Relaxed crystal structures

RbVF3 (Pm-3m), relaxed in HSE06:
{"group": "Pm-3m", "cell": {"a": 4.197}, "sites": [["Rb", "1a", 0, 0, 0], ["V", "1b", 0.5, 0.5, 0.5], ["F", "3c", 0, 0.5, 0.5]]}

Rb2VF4 (I4/mmm), relaxed in r2SCAN+U:
{"group": "I4/mmm", "cell": {"a": 4.176, "c": 13.827}, "sites": [["Rb", "4e", 0, 0, 0.3532], ["V", "2a", 0, 0, 0], ["F", "4c", 0, 0.5, 0], ["F", "4e", 0, 0, 0.151]]}

CsRbV2F6 (Fm-3m), relaxed in r2SCAN+U:
{"group": "Fm-3m", "cell": {"a": 8.474}, "sites": [["Cs", "4a", 0, 0, 0], ["Rb", "4b", 0.5, 0.5, 0.5], ["V", "8c", 0.25, 0.25, 0.25], ["F", "24d", 0, 0.25, 0.25]]}

RbZrVF7 (Cmcm), relaxed in r2SCAN+U:
{"group": "Cmcm", "cell": {"a": 6.59, "b": 11.234, "c": 8.201}, "sites": [["Rb", "4a", 0, 0, 0], ["V", "4c", 0, 0.3181, 0.25], ["Zr", "4c", 0, 0.6846, 0.25], ["F", "4c", 0, 0.501, 0.25], ["F", "8g", 0.316, 0.3389, 0.25], ["F", "8g", 0.1982, 0.1358, 0.25], ["F", "8f", 0, 0.3103, 0.5025]]}

Cs2Rb2V3F10 (I4/mmm), relaxed in r2SCAN+U:
{"group": "I4/mmm", "cell": {"a": 4.244, "c": 30.952}, "sites": [["Cs", "4e", 0, 0, 0.4301], ["Rb", "4e", 0, 0, 0.2959], ["V", "2a", 0, 0, 0], ["V", "4e", 0, 0, 0.1392], ["F", "4c", 0, 0.5, 0], ["F", "4e", 0, 0, 0.0692], ["F", "8g", 0, 0.5, 0.1408], ["F", "4e", 0, 0, 0.2058]]}

FrRbV2F6 (Fm-3m), relaxed in r2SCAN+U:
{"group": "Fm-3m", "cell": {"a": 8.535}, "sites": [["Fr", "4a", 0, 0, 0], ["Rb", "4b", 0.5, 0.5, 0.5], ["V", "8c", 0.25, 0.25, 0.25], ["F", "24d", 0, 0.25, 0.25]]}

Fr2Rb2V3F10 (I4/mmm), relaxed in r2SCAN+U:
{"group": "I4/mmm", "cell": {"a": 4.277, "c": 31.176}, "sites": [["Fr", "4e", 0, 0, 0.4292], ["Rb", "4e", 0, 0, 0.2953], ["V", "2a", 0, 0, 0], ["V", "4e", 0, 0, 0.1402], ["F", "4c", 0, 0.5, 0], ["F", "4e", 0, 0, 0.0695], ["F", "8g", 0, 0.5, 0.1427], ["F", "4e", 0, 0, 0.206]]}

Fr2Rb2V3F10 (I4/mmm), relaxed in r2SCAN+U:
{"group": "I4/mmm", "cell": {"a": 4.235, "c": 32.114}, "sites": [["Rb", "4e", 0, 0, 0.4352], ["Fr", "4e", 0, 0, 0.2983], ["V", "2a", 0, 0, 0], ["V", "4e", 0, 0, 0.13], ["F", "4c", 0, 0.5, 0], ["F", "4e", 0, 0, 0.0649], ["F", "8g", 0, 0.5, 0.1295], ["F", "4e", 0, 0, 0.1949]]}

Fr2Rb2V3F10 (C2/m), relaxed in r2SCAN+U:
{"group": "C2/m", "cell": {"a": 15.689, "b": 6.205, "c": 7.728, "beta": 123.68}, "sites": [["Fr", "4i", 0.5354, 0, 0.779], ["Rb", "4i", 0.799, 0, 0.4089], ["V", "2a", 0, 0, 0], ["V", "4i", 0.196, 0, 0.0934], ["F", "4e", 0.25, 0.25, 0], ["F", "4i", 0.3217, 0, 0.3897], ["F", "4i", 0.0515, 0, 0.8031], ["F", "8j", 0.1201, 0.2175, 0.1747]]}
